Relaxed structures from a DFT study of these cases:
- N on O's site near the interface of amorphous HfO2 on amorphous InGaZn4O7
- N on O's site with added H near the interface of amorphous HfO2 on amorphous InGaZn4O7

They can include metastable forms and reference structures, such as a clean host or a free molecule. Learned potentials proposed many of the starting structures, and made any amorphous part.

A periodic cell (Ga11HHf40In11NO156Zn44, charge +2), relaxed in r2SCAN:
264
Lattice="11 0 0 0 11 0 0 0 26.5684" pbc="T T T"
O 4.39 8.612 0.144
O 10.94 7.108 0.555
O 2.948 6.471 0.677
In 1.453 2.506 0.863
O 6.756 8.953 0.944
O 9.711 9.486 0.875
Zn 7.345 7.105 1.135
Zn 0.149 10.775 1.061
O 6.188 5.541 1.322
Zn 5.939 1.783 1.422
O 1.88 9.97 1.431
O 1.278 4.468 1.485
Zn 2.866 8.36 1.47
O 5.189 10.977 1.514
In 7.994 10.496 1.605
O 10.861 1.554 2.033
Zn 4.436 6.015 1.974
Zn 3.336 0.061 2.131
Zn 10.173 7.923 2.183
O 7.805 1.437 2.315
O 2.64 1.852 2.472
Zn 5.531 9.15 2.549
O 5.417 3.236 2.555
O 8.915 4.123 2.666
Zn 6.946 4.359 2.701
Ga 9.309 2.357 2.781
O 8.43 7.256 2.788
O 4.247 7.793 2.88
Zn 1.494 5.18 3.219
O 3.48 5.407 3.608
O 0.135 6.52 3.636
O 7.066 9.954 3.585
Zn 1 1.841 3.722
In 3.753 3.208 3.731
O 10.274 9.184 3.9
O 4.034 10.57 3.975
In 9.076 5.71 4.113
Zn 5.823 0.257 4.379
O 1.741 3.525 4.433
O 9.98 1.883 4.517
Zn 8.237 8.707 4.483
O 7.119 4.875 4.608
Ga 3.635 7.036 4.616
O 2.217 8.366 4.552
Ga 0.431 7.971 4.748
Zn 10.169 10.947 4.72
O 5.059 2.072 5.021
O 1.308 0.304 5.089
Ga 2.78 10.039 5.146
Zn 6.412 3.356 5.483
O 8.299 7.192 5.67
O 5.087 7.385 5.702
O 10.085 4.97 5.85
Zn 1.077 4.7 5.899
Zn 9.604 3.077 6.106
Zn 6.567 6.147 6.082
O 8.923 10.389 6.101
O 2.424 6.111 6.216
O 6.053 10.857 6.374
Ga 1.223 1.362 6.638
O 0.129 7.947 6.556
O 7.812 2.431 6.731
Zn 5.421 8.992 6.721
Zn 4.718 1.308 6.765
Ga 7.731 0.514 6.941
O 0.505 3.01 6.916
O 5.428 4.529 6.866
O 3.353 9.509 6.855
In 9.521 6.584 7.32
O 2.893 1.147 7.4
Zn 3.761 5.299 7.392
Zn 10.254 9.584 7.357
Zn 2.03 7.686 7.513
O 0.124 0.332 7.708
O 7.707 5.522 7.983
O 6.431 8.355 8.337
In 6.659 3.658 8.416
Ga 2.716 10.473 8.435
O 5.291 2.042 8.482
Zn 0.717 3.896 8.693
O 10.77 5.587 8.703
O 9.452 8.408 8.734
O 7.75 0.301 8.756
O 2.694 4.16 8.827
O 3.566 6.932 8.757
O 1.501 9.116 8.795
Zn 3.377 2.368 9.213
Zn 4.71 8.376 9.388
Ga 0.287 0.937 9.45
In 6.847 6.466 9.614
O 4.243 10.25 9.563
Zn 5.745 0.604 9.678
O 2.092 0.778 9.839
O 10.754 2.622 9.822
In 7.759 9.374 9.761
O 5.454 4.885 10.021
In 3.458 5.553 10.325
In 10.995 8.956 10.279
Zn 8.283 1.346 10.433
O 7.444 3.132 10.427
O 10.15 10.889 10.397
Ga 10.401 5.884 10.459
O 6.014 7.929 10.85
O 8.527 6.114 10.903
O 4.202 2.008 11.014
O 0.627 7.144 11.004
O 6.92 10.963 11.098
Zn 5.648 3.336 11.373
O 8.946 8.852 11.482
In 3.353 10.891 11.489
Zn 8.572 4.249 11.629
H 1.464 4.479 11.719
Zn 10.726 2.599 11.8
O 2.444 4.391 11.82
N 10.611 4.541 11.79
O 1.608 9.752 11.937
O 3.694 6.759 12.149
Zn 2.048 7.887 12.196
Zn 9.413 10.597 12.237
O 9.079 1.562 12.313
Zn 2.821 2.468 12.399
Zn 8.305 7.385 12.541
Ga 5.154 7.882 12.566
O 4.714 9.679 12.583
Zn 6.374 10.755 12.941
O 1.016 1.797 12.963
O 5.132 4.009 13.149
Zn 0.167 5.612 13.299
O 6.561 7.012 13.418
O 3.699 0.888 13.452
O 8.186 4.095 13.548
Zn 3.478 5.108 13.597
Zn 1.059 10.845 13.682
O 6.521 1.608 13.789
O 1.339 7.095 13.809
Ga 8.258 2.263 13.875
Zn 6.493 5.074 13.946
O 9.541 6.663 13.94
O 10.195 9.981 13.882
O 2.926 3.212 14.317
O 7.143 9.573 14.293
Zn 10.733 8.182 14.411
Zn 4.06 10.215 14.6
Hf 4.791 2.226 14.689
O 4.493 8.172 14.728
O 10.857 4.248 14.786
O 2.154 9.682 14.886
Hf 1.116 2.689 14.978
O 9.294 1.517 15.204
O 3.071 5.722 15.425
Hf 8.72 10.322 15.374
Hf 9.214 5.244 15.468
Hf 2.556 7.682 15.458
Hf 6.481 7.837 15.538
O 0.996 0.845 15.583
O 7.215 5.875 15.624
O 4.732 0.664 16.008
O 5.06 3.737 16.048
O 8.458 8.325 16.116
O 0.626 7.889 16.199
O 8.14 3.732 16.251
O 7.496 0.449 16.535
O 10.246 9.981 16.603
O 1.832 3.281 16.796
Hf 1.301 10.275 16.879
O 5.337 6.552 17.029
O 5.847 9.088 17.016
Hf 3.355 4.622 17.127
Hf 8.691 2.032 17.249
O 9.767 6.024 17.214
O 2.88 8.777 17.204
Hf 6.548 4.702 17.407
Hf 10.077 8.04 17.5
Hf 5.811 0.058 17.666
O 1.924 0.699 18.087
O 10.212 3.5 18.083
Hf 4.441 7.912 18.211
O 10.136 1.013 18.299
O 2.934 6.224 18.307
O 7.212 2.861 18.353
Hf 0.88 2.304 18.524
O 4.848 4.255 18.514
O 0.291 9.411 18.661
O 7.629 5.791 18.779
O 8.713 8.66 18.931
O 7.488 0.298 18.989
O 4.716 9.866 18.983
O 5.062 1.476 19.217
O 2.285 3.793 19.22
Hf 9.511 5.076 19.226
O 0.288 6.877 19.364
Hf 9.344 10.592 19.586
O 5.61 7.404 19.843
Hf 4.15 3.212 20.102
Hf 1.825 5.67 20.089
Hf 7.177 1.969 20.315
Hf 7.631 7.663 20.303
O 8.61 3.617 20.411
Hf 1.046 8.751 20.378
O 0.607 1.98 20.528
O 2.749 7.564 20.616
O 2.373 10.298 20.572
Hf 4.331 10.954 20.57
O 10.922 4.662 20.746
O 8.955 1.109 20.862
O 8.953 6.384 20.966
O 5.868 3.389 21.122
O 10.858 10.33 21.072
O 3.308 1.654 21.203
O 3.559 4.994 21.195
O 8.323 9.506 21.301
O 6.146 0.501 21.436
Hf 9.993 2.718 21.585
Hf 4.667 7.367 21.677
Hf 1.561 0.694 21.853
O 4.691 9.427 21.91
O 10.941 7.979 22.079
O 6.691 7.964 22.169
O 1.389 5.935 22.32
Hf 10.217 5.892 22.483
O 5.746 5.865 22.648
O 7.848 2.519 22.707
Hf 6.589 10.015 22.708
Hf 9.873 9.842 22.861
O 10.823 1.15 22.967
O 1.73 3.262 22.986
Hf 6.511 4.044 22.968
O 1.627 9.722 23.029
O 10.3 3.928 23.212
Hf 2.952 4.697 23.153
O 3.55 7.239 23.372
O 8.27 5.447 23.492
Hf 1.525 7.708 23.476
O 4.61 3.477 23.642
O 8.271 10.862 23.581
O 2.352 0.991 23.801
O 8.827 8.233 23.783
Hf 7.09 7.066 24.111
O 5.719 0.598 24.245
Hf 0.545 2.464 24.5
O 10.951 6.709 24.486
O 6.051 8.88 24.511
Hf 7.729 1.471 24.665
O 10.77 9.656 24.75
Hf 4.043 1.874 24.849
Zn 9.118 4.109 24.881
O 2.449 5.657 24.885
O 7.159 3.552 24.995
Hf 1.831 10.422 25.031
O 9.518 2.123 25.125
O 5.585 6.101 25.267
O 2.148 8.402 25.293
Hf 3.892 7.147 25.493
O 2.406 2.895 25.615
O 10.979 4.093 25.743
Hf 9.839 8.085 25.654
O 3.661 0.029 25.778
O 8.157 7.012 25.93
O 0.788 0.882 26.049
Hf 5.551 10.172 26.065
O 7.288 0.361 26.33
Zn 5.909 4.409 26.281
O 5.146 2.603 26.379
Hf 1.08 5.631 26.422

A periodic cell (Ga11HHf40In11NO156Zn44), relaxed in r2SCAN:
264
Lattice="11 0 0 0 11 0 0 0 26.5684" pbc="T T T"
O 4.393 8.597 0.11
O 2.944 6.468 0.641
O 10.946 7.116 0.554
In 1.5 2.519 0.828
O 6.766 8.97 0.921
O 9.713 9.5 0.881
Zn 0.142 10.8 1.049
Zn 7.335 7.114 1.116
O 6.172 5.553 1.317
Zn 5.903 1.79 1.425
O 1.291 4.481 1.436
Zn 2.858 8.37 1.419
O 1.86 9.97 1.434
O 5.17 10.976 1.52
In 7.986 10.517 1.587
O 10.867 1.59 2.007
Zn 4.43 6.045 1.959
Zn 3.322 0.055 2.137
Zn 10.167 7.942 2.175
O 7.809 1.457 2.292
O 2.635 1.859 2.459
Zn 5.535 9.161 2.517
O 5.42 3.233 2.591
Ga 9.307 2.384 2.749
O 8.905 4.149 2.659
Zn 6.93 4.373 2.694
O 8.423 7.279 2.78
O 4.226 7.827 2.858
Zn 1.484 5.227 3.153
O 3.459 5.447 3.593
O 0.127 6.549 3.637
O 7.043 9.986 3.58
Zn 0.984 1.864 3.703
In 3.737 3.235 3.716
O 10.249 9.216 3.898
O 3.989 10.61 4.004
In 9.043 5.737 4.107
Zn 5.784 0.274 4.38
O 1.715 3.571 4.359
Zn 8.21 8.725 4.448
O 9.959 1.911 4.493
O 7.096 4.904 4.615
Ga 3.611 7.074 4.596
O 2.192 8.396 4.553
Ga 0.406 8.008 4.75
Zn 10.128 10.979 4.712
O 5.014 2.097 5.042
O 1.269 0.327 5.098
Ga 2.742 10.064 5.171
Zn 6.364 3.392 5.475
O 8.266 7.237 5.66
O 5.05 7.414 5.695
Zn 1.051 4.763 5.798
O 10.052 5.01 5.839
Zn 9.569 3.109 6.081
Zn 6.533 6.175 6.084
O 8.906 10.443 6.115
O 2.391 6.141 6.229
O 6.012 10.878 6.375
Ga 1.186 1.384 6.643
O 0.097 8.01 6.556
O 7.779 2.457 6.727
Zn 5.357 9.017 6.734
Zn 4.674 1.327 6.774
O 0.509 3.057 6.804
O 5.381 4.554 6.878
O 3.292 9.531 6.889
Ga 7.689 0.539 6.95
In 9.467 6.654 7.308
O 2.85 1.163 7.417
Zn 3.741 5.37 7.443
Zn 10.231 9.649 7.383
Zn 1.966 7.705 7.554
O 0.077 0.411 7.748
O 7.663 5.557 7.966
O 6.335 8.368 8.332
In 6.615 3.679 8.416
O 5.239 2.06 8.492
Zn 0.758 4.074 8.481
Ga 2.651 10.511 8.475
O 10.777 5.722 8.654
O 9.392 8.483 8.742
O 7.678 0.306 8.762
O 2.672 4.196 8.84
O 3.483 6.945 8.821
O 1.416 9.168 8.816
Zn 3.338 2.402 9.218
Zn 4.631 8.394 9.448
Ga 0.239 1.048 9.489
O 10.641 2.777 9.495
In 6.758 6.499 9.591
O 4.174 10.289 9.603
Zn 5.722 0.612 9.661
In 7.679 9.385 9.793
O 2.029 0.863 9.862
O 5.386 4.922 10.03
In 10.918 9.02 10.314
O 10.1 0.027 10.445
O 7.375 3.114 10.408
H 10.633 3.375 10.35
In 3.342 5.54 10.429
Ga 10.321 5.905 10.421
Zn 8.261 1.346 10.489
O 8.454 6.181 10.838
O 6.062 8.04 10.845
O 4.112 2.095 11.036
O 0.511 7.173 11.048
O 6.877 0.008 11.113
Zn 5.597 3.374 11.373
N 10.479 4.385 11.518
O 8.945 8.929 11.489
In 3.324 10.993 11.543
Zn 8.487 4.283 11.59
O 1.576 9.801 11.908
O 3.715 6.952 12.029
O 2.384 4.585 12.053
Zn 2.037 7.947 12.141
Zn 9.419 10.629 12.316
O 9.019 1.559 12.411
Zn 2.744 2.655 12.392
Zn 10.613 2.711 12.39
Zn 8.324 7.397 12.495
Ga 5.172 7.965 12.569
O 4.718 9.758 12.603
Zn 0.565 5.389 12.885
O 1.067 1.736 13.043
Zn 6.395 10.773 12.971
O 5.138 3.998 13.182
O 6.571 7.039 13.388
O 3.701 0.947 13.466
O 8.148 4.082 13.53
Zn 3.471 5.089 13.644
O 1.399 7.031 13.734
Zn 1.052 10.817 13.707
O 6.499 1.591 13.836
O 9.539 6.623 13.832
Zn 6.478 5.109 13.921
O 10.232 9.914 13.919
Ga 8.193 2.272 13.98
Zn 10.756 8.041 14.316
O 7.195 9.577 14.3
O 2.934 3.206 14.401
O 10.882 4.125 14.533
Zn 4.083 10.252 14.597
Hf 4.776 2.232 14.704
O 4.537 8.178 14.693
O 2.192 9.704 14.867
Hf 1.159 2.654 15.06
O 9.324 1.481 15.211
Hf 9.262 5.198 15.259
Hf 2.59 7.687 15.369
Hf 8.782 10.266 15.426
O 3.114 5.736 15.463
Hf 6.536 7.825 15.517
O 7.258 5.86 15.581
O 0.979 0.824 15.671
O 4.741 0.664 16.031
O 5.081 3.745 16.072
O 0.661 7.89 16.125
O 8.486 8.295 16.127
O 8.168 3.687 16.171
O 7.545 0.418 16.565
O 10.273 9.932 16.708
O 1.86 3.294 16.847
Hf 1.336 10.213 16.89
O 9.8 5.945 17.025
O 5.388 6.541 17.009
O 5.888 9.079 17.009
O 2.939 8.729 17.136
Hf 8.742 2.037 17.235
Hf 3.396 4.643 17.165
Hf 6.61 4.695 17.353
Hf 10.157 7.919 17.491
Hf 5.836 0.047 17.662
O 10.251 3.459 18.042
O 1.948 0.636 18.13
Hf 4.487 7.904 18.174
O 10.155 0.982 18.324
O 7.257 2.855 18.326
O 2.982 6.231 18.372
Hf 0.909 2.248 18.53
O 4.907 4.279 18.522
O 0.492 9.208 18.648
O 7.707 5.808 18.71
O 8.807 8.621 18.933
O 7.47 0.267 19.025
O 4.709 9.869 18.97
O 5.097 1.489 19.211
O 2.308 3.789 19.233
Hf 9.582 5.071 19.154
O 0.169 6.62 19.173
Hf 9.311 10.581 19.589
O 5.623 7.391 19.832
Hf 4.189 3.236 20.098
Hf 1.792 5.641 20.098
Hf 7.199 1.987 20.318
Hf 7.662 7.645 20.279
O 8.641 3.61 20.382
O 0.612 1.988 20.523
Hf 1.125 8.853 20.458
O 2.413 10.358 20.639
Hf 4.377 10.98 20.568
O 2.693 7.536 20.691
O 10.921 4.633 20.766
O 8.958 1.106 20.864
O 8.952 6.356 20.947
O 10.852 10.357 21.045
O 5.898 3.413 21.12
O 3.354 1.686 21.195
O 3.538 4.957 21.229
O 8.329 9.495 21.287
O 6.165 0.517 21.453
Hf 9.989 2.73 21.583
Hf 4.687 7.342 21.678
Hf 1.591 0.786 21.885
O 4.733 9.417 21.867
O 10.955 7.936 22.036
O 6.715 7.941 22.156
O 1.38 5.87 22.337
Hf 10.186 5.875 22.481
O 7.85 2.53 22.689
O 5.732 5.86 22.656
Hf 6.621 9.994 22.689
O 1.67 3.116 22.891
Hf 9.916 9.857 22.869
O 10.821 1.12 22.98
Hf 6.516 4.047 22.994
O 1.531 9.692 23.007
Hf 2.878 4.563 23.145
O 10.275 3.919 23.227
O 3.582 7.334 23.377
Hf 1.544 7.661 23.449
O 8.261 5.464 23.467
O 4.592 3.447 23.625
O 8.288 10.867 23.557
O 2.421 0.918 23.79
O 8.852 8.243 23.773
Hf 7.106 7.065 24.104
O 5.715 0.601 24.256
Hf 0.475 2.456 24.517
O 10.955 6.713 24.486
O 6.084 8.894 24.495
Hf 7.742 1.481 24.648
O 2.445 5.667 24.82
O 10.743 9.704 24.787
Hf 4.065 1.848 24.866
Zn 9.098 4.138 24.921
O 7.147 3.549 24.992
Hf 1.825 10.403 25.021
O 9.516 2.086 25.152
O 5.598 6.101 25.259
O 2.116 8.385 25.281
O 2.363 2.93 25.52
Hf 3.906 7.139 25.46
O 10.95 4.117 25.739
Hf 9.844 8.098 25.651
O 3.652 0.01 25.802
O 8.179 7.006 25.919
O 0.819 0.89 26.048
Hf 5.558 10.17 26.064
O 7.278 0.38 26.32
Zn 5.886 4.39 26.286
O 5.052 2.612 26.411
Hf 1.077 5.653 26.374

A periodic cell (Ga11HHf40In11NO156Zn44), relaxed in r2SCAN:
264
Lattice="11 0 0 0 11 0 0 0 26.5684" pbc="T T T"
O 4.381 8.602 0.101
O 10.934 7.106 0.549
O 2.947 6.45 0.64
In 1.446 2.533 0.848
O 6.741 8.952 0.931
O 9.693 9.483 0.877
Zn 0.106 10.798 1.041
Zn 7.318 7.102 1.123
O 6.151 5.545 1.308
O 1.872 9.988 1.278
Zn 5.89 1.785 1.431
Zn 2.857 8.37 1.431
O 1.261 4.489 1.49
O 5.17 10.973 1.498
In 7.962 10.486 1.608
O 10.838 1.571 2.012
Zn 4.41 6.023 1.985
Zn 3.307 0.074 2.079
Zn 10.149 7.913 2.179
O 7.778 1.428 2.315
O 2.601 1.861 2.465
Zn 5.496 9.137 2.539
O 5.373 3.225 2.574
O 8.88 4.126 2.632
Zn 6.903 4.345 2.67
Ga 9.277 2.364 2.754
O 8.403 7.256 2.793
O 4.173 7.806 2.858
Zn 1.448 5.174 3.249
O 3.442 5.411 3.598
O 0.108 6.542 3.632
O 7.025 9.94 3.585
Zn 0.966 1.866 3.719
In 3.711 3.216 3.74
O 10.237 9.2 3.871
O 3.982 10.612 3.928
In 9.034 5.702 4.1
Zn 5.776 0.27 4.353
O 9.946 1.89 4.487
O 1.699 3.535 4.46
Zn 8.199 8.682 4.477
O 7.068 4.88 4.574
O 2.176 8.401 4.565
Ga 3.538 7.025 4.652
Ga 0.395 7.999 4.746
Zn 10.145 10.961 4.67
O 1.273 0.328 5.09
O 5.007 2.098 5.057
Ga 2.758 10.07 5.133
Zn 6.355 3.391 5.497
O 5.042 7.452 5.627
O 8.25 7.177 5.71
O 10.021 4.938 5.8
Zn 6.493 6.216 5.948
Zn 1.022 4.712 5.981
Zn 9.569 3.062 6.086
O 8.892 10.438 6.055
O 2.453 6.075 6.183
O 6.046 10.872 6.335
O 0.025 7.994 6.521
Ga 1.177 1.371 6.652
O 7.78 2.441 6.726
Zn 5.386 9.014 6.705
Zn 4.645 1.241 6.758
O 3.458 9.728 6.814
Ga 7.695 0.534 6.915
O 5.503 4.65 6.917
O 0.42 2.993 6.952
Zn 10.157 9.595 7.289
O 2.836 1.222 7.437
In 9.527 6.522 7.353
Zn 3.767 5.31 7.458
O 0.142 0.274 7.736
Zn 1.65 7.241 7.782
O 7.907 5.404 8.254
O 0.296 5.832 8.279
O 6.36 8.28 8.299
In 6.675 3.64 8.418
Ga 2.683 10.425 8.417
O 5.28 2.033 8.455
O 7.716 0.248 8.724
Zn 0.69 4.019 8.716
O 9.374 8.43 8.704
O 3.495 6.83 8.83
O 1.553 8.985 8.792
O 2.704 4.127 8.878
Zn 3.344 2.328 9.184
Zn 4.613 8.314 9.332
Ga 0.288 0.97 9.454
Zn 5.743 0.548 9.579
O 4.228 10.217 9.559
In 6.795 6.431 9.669
O 2.074 0.695 9.827
In 7.672 9.319 9.753
O 10.85 2.671 9.858
O 5.415 4.855 10.07
In 10.949 8.932 10.111
Zn 8.28 1.256 10.445
O 7.407 3.021 10.405
In 3.379 5.461 10.438
O 10.137 10.88 10.362
H -0.001 4.784 10.848
O 6.006 8.021 10.805
O 4.126 2.025 11.015
O 6.877 10.94 11.062
O 8.139 6.109 11.24
O 0.387 7.283 11.215
Zn 5.617 3.29 11.352
Zn 8.536 4.19 11.469
O 8.922 8.804 11.489
In 3.368 10.938 11.493
N 10.516 4.677 11.74
Zn 10.752 2.675 11.845
Ga 9.835 6.523 11.819
O 3.625 6.931 12.026
O 1.626 9.854 11.997
O 2.47 4.51 12.108
Zn 1.984 7.99 12.218
Zn 9.573 10.574 12.221
O 9.125 1.533 12.296
Zn 2.804 2.565 12.422
Ga 5.093 7.938 12.449
O 4.705 9.715 12.648
Zn 6.348 10.817 12.912
O 1.031 1.835 13.007
Zn 7.953 8.033 12.956
Zn 0.886 5.244 13.113
O 5.218 3.947 13.18
O 3.755 0.93 13.463
O 8.272 4.066 13.506
O 6.341 7.056 13.502
Zn 3.611 5.027 13.69
O 9.467 6.782 13.715
Zn 1.085 10.859 13.712
O 6.582 1.58 13.808
Zn 6.601 5.106 13.786
O 1.414 7.039 13.824
Ga 8.314 2.239 13.852
O 10.238 9.928 13.895
O 7.294 9.548 14.111
O 2.973 3.164 14.444
Zn 10.816 8.102 14.37
Zn 4.036 10.25 14.637
Hf 4.843 2.211 14.706
O 10.974 4.292 14.664
O 4.471 8.264 14.91
O 2.147 9.674 14.937
Hf 1.141 2.662 15.018
O 9.351 1.5 15.192
Hf 9.251 5.224 15.273
Hf 8.763 10.289 15.387
O 3.166 5.724 15.45
Hf 2.578 7.672 15.497
O 0.995 0.827 15.631
O 7.237 5.835 15.556
Hf 6.406 7.752 15.629
O 4.774 0.66 16.038
O 5.109 3.724 16.075
O 8.425 8.304 16.077
O 8.25 3.733 16.207
O 0.628 7.882 16.19
O 7.531 0.428 16.517
O 10.24 9.937 16.642
O 1.839 3.279 16.836
Hf 1.298 10.244 16.913
O 9.773 5.981 17.036
Hf 3.394 4.59 17.146
O 5.4 6.558 17.057
O 5.896 9.086 17.082
Hf 8.751 2.031 17.226
O 2.859 8.766 17.271
Hf 6.619 4.674 17.366
Hf 10.071 7.961 17.484
Hf 5.851 0.06 17.692
O 1.948 0.661 18.122
O 10.252 3.475 18.071
Hf 4.449 7.928 18.244
O 10.175 0.986 18.285
O 7.257 2.852 18.31
O 2.966 6.212 18.292
Hf 0.911 2.275 18.537
O 4.903 4.265 18.517
O 7.7 5.793 18.712
O 0.313 9.325 18.687
O 8.721 8.651 18.903
O 7.514 0.298 18.988
O 4.71 9.882 18.997
O 5.101 1.488 19.222
O 2.32 3.792 19.222
Hf 9.579 5.086 19.171
O 0.197 6.707 19.207
Hf 9.359 10.576 19.586
O 5.631 7.399 19.846
Hf 4.192 3.234 20.109
Hf 1.811 5.656 20.074
Hf 7.215 1.988 20.321
Hf 7.66 7.673 20.305
O 8.646 3.626 20.381
Hf 1.101 8.822 20.422
O 0.63 1.99 20.532
O 2.748 7.559 20.576
O 2.401 10.332 20.618
Hf 4.367 10.982 20.59
O 10.941 4.647 20.749
O 8.986 1.115 20.839
O 8.969 6.38 20.939
O 5.905 3.415 21.114
O 10.881 10.362 21.073
O 3.346 1.678 21.214
O 3.554 4.987 21.196
O 8.361 9.5 21.281
O 6.182 0.509 21.432
Hf 10.004 2.737 21.583
Hf 4.689 7.365 21.687
Hf 1.582 0.745 21.892
O 4.715 9.436 21.901
O 10.962 7.971 22.04
O 6.709 7.974 22.163
O 1.398 5.925 22.302
Hf 10.203 5.886 22.48
O 5.741 5.873 22.638
O 7.856 2.531 22.668
Hf 6.608 10.024 22.724
O 1.712 3.194 22.931
Hf 9.908 9.865 22.876
O 10.821 1.147 22.964
Hf 6.538 4.059 22.986
O 1.589 9.71 23.042
Hf 2.918 4.637 23.137
O 10.293 3.939 23.216
O 8.267 5.477 23.449
O 3.559 7.297 23.364
Hf 1.527 7.689 23.476
O 4.609 3.471 23.623
O 8.293 10.885 23.553
O 2.349 0.965 23.828
O 8.841 8.257 23.778
Hf 7.105 7.069 24.105
O 5.73 0.587 24.227
Hf 0.522 2.452 24.509
O 10.937 6.711 24.47
O 6.079 8.888 24.501
Hf 7.748 1.492 24.665
O 2.428 5.666 24.832
O 10.755 9.687 24.781
Hf 4.057 1.875 24.859
Zn 9.13 4.133 24.913
O 7.174 3.565 24.978
O 9.532 2.092 25.122
Hf 1.835 10.408 25.082
O 5.591 6.097 25.242
O 2.115 8.373 25.3
Hf 3.897 7.133 25.471
O 2.394 2.921 25.582
Hf 9.834 8.094 25.655
O 3.676 0.024 25.773
O 10.979 4.097 25.751
O 8.168 7.003 25.92
O 0.796 0.901 26.054
Hf 5.564 10.168 26.067
O 7.302 0.358 26.313
Zn 5.897 4.392 26.273
O 5.11 2.592 26.375
Hf 1.085 5.642 26.413
